Relaxed structures from a DFT study of an adlayer of acac on Mo(110)

They can include metastable forms and reference structures, such as a clean host or a free molecule. Learned potentials proposed many of the starting structures, and made any amorphous part.

A slab (C25H35Mo64O10), relaxed in rev-vdW-DF2 with the first 32 atoms held:
134
Lattice="10.9074 0 0 -3.6358 10.2836 0 0 0 27.5" pbc="T T F"
Mo 0 0 6
Mo 2.727 0 6
Mo 5.454 0 6
Mo 8.181 0 6
Mo -0.909 2.571 6
Mo 1.818 2.571 6
Mo 4.545 2.571 6
Mo 7.272 2.571 6
Mo -1.818 5.142 6
Mo 0.909 5.142 6
Mo 3.636 5.142 6
Mo 6.363 5.142 6
Mo -2.727 7.713 6
Mo 0 7.713 6
Mo 2.727 7.713 6
Mo 5.454 7.713 6
Mo 0.909 1.285 8.226
Mo 3.636 1.285 8.226
Mo 6.363 1.285 8.226
Mo 9.089 1.285 8.226
Mo 0 3.856 8.226
Mo 2.727 3.856 8.226
Mo 5.454 3.856 8.226
Mo 8.181 3.856 8.226
Mo -0.909 6.427 8.226
Mo 1.818 6.427 8.226
Mo 4.545 6.427 8.226
Mo 7.272 6.427 8.226
Mo -1.818 8.998 8.226
Mo 0.909 8.998 8.226
Mo 3.636 8.998 8.226
Mo 6.363 8.998 8.226
Mo 2.737 0.013 10.424
Mo 0.918 5.137 10.379
Mo 3.665 5.133 10.434
Mo 0.002 7.709 10.356
Mo 1.836 10.279 10.45
Mo 8.16 0.04 10.482
Mo 10.888 0.012 10.479
Mo -0.893 2.554 10.492
Mo 1.807 2.557 10.478
Mo 4.56 2.565 10.46
Mo 6.345 5.126 10.494
Mo 9.065 5.127 10.459
Mo 2.749 7.717 10.484
Mo 5.454 7.713 10.469
Mo 8.176 7.705 10.462
Mo 7.271 2.565 10.569
Mo 3.628 1.217 12.579
Mo 2.745 3.834 12.62
Mo 0.068 3.981 12.579
Mo -0.832 6.41 12.58
Mo 1.852 6.422 12.579
Mo 7.247 6.407 12.61
Mo -1.786 8.937 12.623
Mo 0.827 8.969 12.592
Mo 6.31 9.023 12.573
Mo 8.321 3.926 12.671
Mo 3.684 9.028 12.652
Mo 0.945 1.242 12.767
Mo 6.221 1.276 12.767
Mo 5.443 3.83 12.829
Mo 4.482 6.431 12.787
Mo 9.086 1.213 12.904
O 9.756 2.978 14.073
O 8.128 5.397 14.243
O 6.999 7.896 14.163
O 2.543 1.539 14.295
O 4.096 7.77 14.348
O 2.605 9.939 14.266
C 1.244 3.539 14.37
O 5.457 5.31 14.395
C 1.642 7.74 14.429
C 0.186 2.432 14.491
O 5.867 2.568 14.54
C -1.55 7.483 14.504
C 2.572 2.933 14.644
C 2.94 7.029 14.618
C -2.676 8.422 14.599
C 1.477 9.194 14.65
C -1.589 6.013 14.657
O 8.601 0.71 14.856
H 1.057 4.413 15.012
H 0.877 7.201 14.992
H -0.725 7.86 15.097
C 5.933 5.307 15.626
C 6.018 2.835 15.816
H 3.972 0.293 15.852
C 0.255 1.967 15.927
H -0.897 4.396 15.919
H 5.654 7.429 15.905
C -2.777 9.179 15.891
C 0.784 9.582 15.924
H 7.16 9.675 15.927
C -1.082 5.471 15.967
C 2.971 6.348 15.969
H -1.99 9.938 15.959
H 1.274 1.633 16.111
H 8.615 2.919 16.099
C 3.036 3.152 16.072
H 3.763 5.61 16.078
H 4.345 9.056 16.148
C 8.477 0.834 16.157
H -0.387 1.135 16.156
H 4.003 3.637 16.165
H 2.017 5.844 16.16
H -0.021 8.878 16.152
C 6.213 4.127 16.291
H -0.162 5.981 16.287
C 6.08 6.569 16.415
H 6.178 0.811 16.497
H 3.085 2.18 16.577
H 0.031 2.782 16.634
H 2.31 3.75 16.635
H 7.15 6.745 16.591
C 5.792 1.768 16.83
C 8.532 2.068 16.772
H -1.835 5.62 16.762
H 3.103 7.117 16.753
H -2.691 8.512 16.769
H 1.474 9.53 16.783
C 4.65 9.808 16.882
H 4.717 1.664 16.999
H 6.514 4.218 17.335
H 5.613 6.437 17.404
H 5.583 9.47 17.36
H 3.894 9.878 17.676
H 6.238 2.052 17.787
C 8.588 2.429 18.167
O 8.552 3.635 18.493
H 9.526 0.668 19.065
C 8.73 1.398 19.275
H 7.798 0.828 19.416
H 8.954 1.931 20.206

A slab (Mo64), relaxed in rev-vdW-DF2 with the first 32 atoms held:
64
Lattice="10.9074 0 0 -3.6358 10.2836 0 0 0 27.5" pbc="T T F"
Mo 0 0 6
Mo 2.727 0 6
Mo 5.454 0 6
Mo 8.181 0 6
Mo -0.909 2.571 6
Mo 1.818 2.571 6
Mo 4.545 2.571 6
Mo 7.272 2.571 6
Mo -1.818 5.142 6
Mo 0.909 5.142 6
Mo 3.636 5.142 6
Mo 6.363 5.142 6
Mo -2.727 7.713 6
Mo 0 7.713 6
Mo 2.727 7.713 6
Mo 5.454 7.713 6
Mo 0.909 1.285 8.226
Mo 3.636 1.285 8.226
Mo 6.363 1.285 8.226
Mo 9.089 1.285 8.226
Mo 0 3.856 8.226
Mo 2.727 3.856 8.226
Mo 5.454 3.856 8.226
Mo 8.181 3.856 8.226
Mo -0.909 6.427 8.226
Mo 1.818 6.427 8.226
Mo 4.545 6.427 8.226
Mo 7.272 6.427 8.226
Mo -1.818 8.998 8.226
Mo 0.909 8.998 8.226
Mo 3.636 8.998 8.226
Mo 6.363 8.998 8.226
Mo 0 0 10.463
Mo 2.727 0 10.463
Mo 5.454 0 10.463
Mo 8.181 0 10.463
Mo -0.909 2.571 10.463
Mo 1.818 2.571 10.463
Mo 4.545 2.571 10.463
Mo 7.272 2.571 10.463
Mo -1.818 5.142 10.463
Mo 0.909 5.142 10.463
Mo 3.636 5.142 10.463
Mo 6.363 5.142 10.463
Mo -2.727 7.713 10.463
Mo 0 7.713 10.463
Mo 2.727 7.713 10.463
Mo 5.454 7.713 10.464
Mo 0.909 1.286 12.599
Mo 3.636 1.285 12.597
Mo 6.364 1.285 12.598
Mo 9.091 1.286 12.598
Mo 0 3.855 12.598
Mo 2.726 3.857 12.598
Mo 5.453 3.855 12.598
Mo 8.179 3.857 12.598
Mo -0.909 6.428 12.598
Mo 1.818 6.427 12.598
Mo 4.545 6.428 12.598
Mo 7.272 6.428 12.599
Mo -1.819 8.998 12.598
Mo 0.909 8.998 12.598
Mo 3.634 8.998 12.598
Mo 6.362 8.998 12.598
